Relaxed surfaces of RbTi2Hf2N5 (R-3m)

Miller indices refer to the conventional cell with roughly a = 3.1 Å, c = 42.3 Å. A slab's termination, or an adsorbate's site, needn't be the most stable one. Unless it was free, the lattice is the bulk crystal's, which may come from another functional.

A (0001) slab (4 Hf, 10 N, 2 Rb and 4 Ti atoms), relaxed in r2SCAN:
20
Lattice="3.1668 0 0 0 5.485 0 0 0 30.0908" pbc="T T F"
Rb 0 0.082 8.09
N 1.583 4.597 10.224
N 0 1.805 10.275
Hf 0 3.648 11.165
Hf 1.583 0.923 11.254
N 1.583 2.757 12.672
N 0 5.471 12.688
Ti 0 1.84 13.905
Ti 1.583 4.56 13.877
N 1.583 0.914 15.045
N 0 3.657 15.045
Ti 1.583 2.754 16.214
Ti 0 5.473 16.186
N 0 1.843 17.403
N 1.583 4.557 17.418
Hf 1.583 0.905 18.836
Hf 0 3.665 18.926
N 0 0.024 19.816
N 1.583 2.716 19.866
Rb 0 1.746 22

A (1 0 -1 10) slab (10 Hf, 25 N, 5 Rb and 10 Ti atoms), relaxed in r2SCAN:
50
Lattice="3.1668 0 0 0 16.8804 0 0 0 26.0617" pbc="T T F"
Rb 1.583 5.41 7.591
N 0 8.051 7.819
Hf 1.583 9.262 8.162
N 0 11.124 8.418
N 0 2.861 8.68
Ti 1.583 12.518 8.717
N 0 13.94 8.684
N 0 16.797 8.727
Hf 1.583 1.485 8.758
Ti 1.583 15.34 8.915
N 1.583 9.324 10.253
Rb 0 6.882 10.439
Hf 0 10.625 10.59
N 1.583 12.377 10.668
N 1.583 1.493 10.847
Hf 0 3.248 10.771
Ti 0 13.96 10.83
N 1.583 15.376 10.909
Ti 0 16.793 10.948
N 1.583 4.548 10.998
N 0 10.834 12.691
N 0 0 13.031
Rb 1.583 8.44 13.031
Hf 1.583 12.161 12.951
N 0 13.863 13.003
Ti 1.583 15.385 12.956
Ti 1.583 1.496 13.106
N 0 3.018 13.058
Hf 1.583 4.719 13.111
N 0 6.047 13.371
Ti 0 0.088 15.113
N 1.583 12.333 15.063
N 1.583 1.504 15.152
Ti 0 2.92 15.232
N 1.583 15.387 15.214
Hf 0 13.633 15.29
N 1.583 4.504 15.394
Hf 0 6.255 15.471
Rb 0 9.998 15.623
N 1.583 7.556 15.808
Ti 1.583 1.54 17.147
N 0 0.083 17.334
Ti 1.583 4.362 17.345
Hf 1.583 15.395 17.304
N 0 2.941 17.378
N 0 14.019 17.382
N 0 5.757 17.644
Hf 1.583 7.618 17.899
N 0 8.829 18.242
Rb 1.583 11.471 18.47
